Relaxed crystal structures

GdMn2 (R-3m), relaxed in r2SCAN:
{"group": "R-3m", "cell": {"a": 5.689, "c": 12.718}, "sites": [["Gd", "6c", 0, 0, 0.375], ["Mn", "3a", 0, 0, 0], ["Mn", "9d", 0.5, 0, 0.5]]}
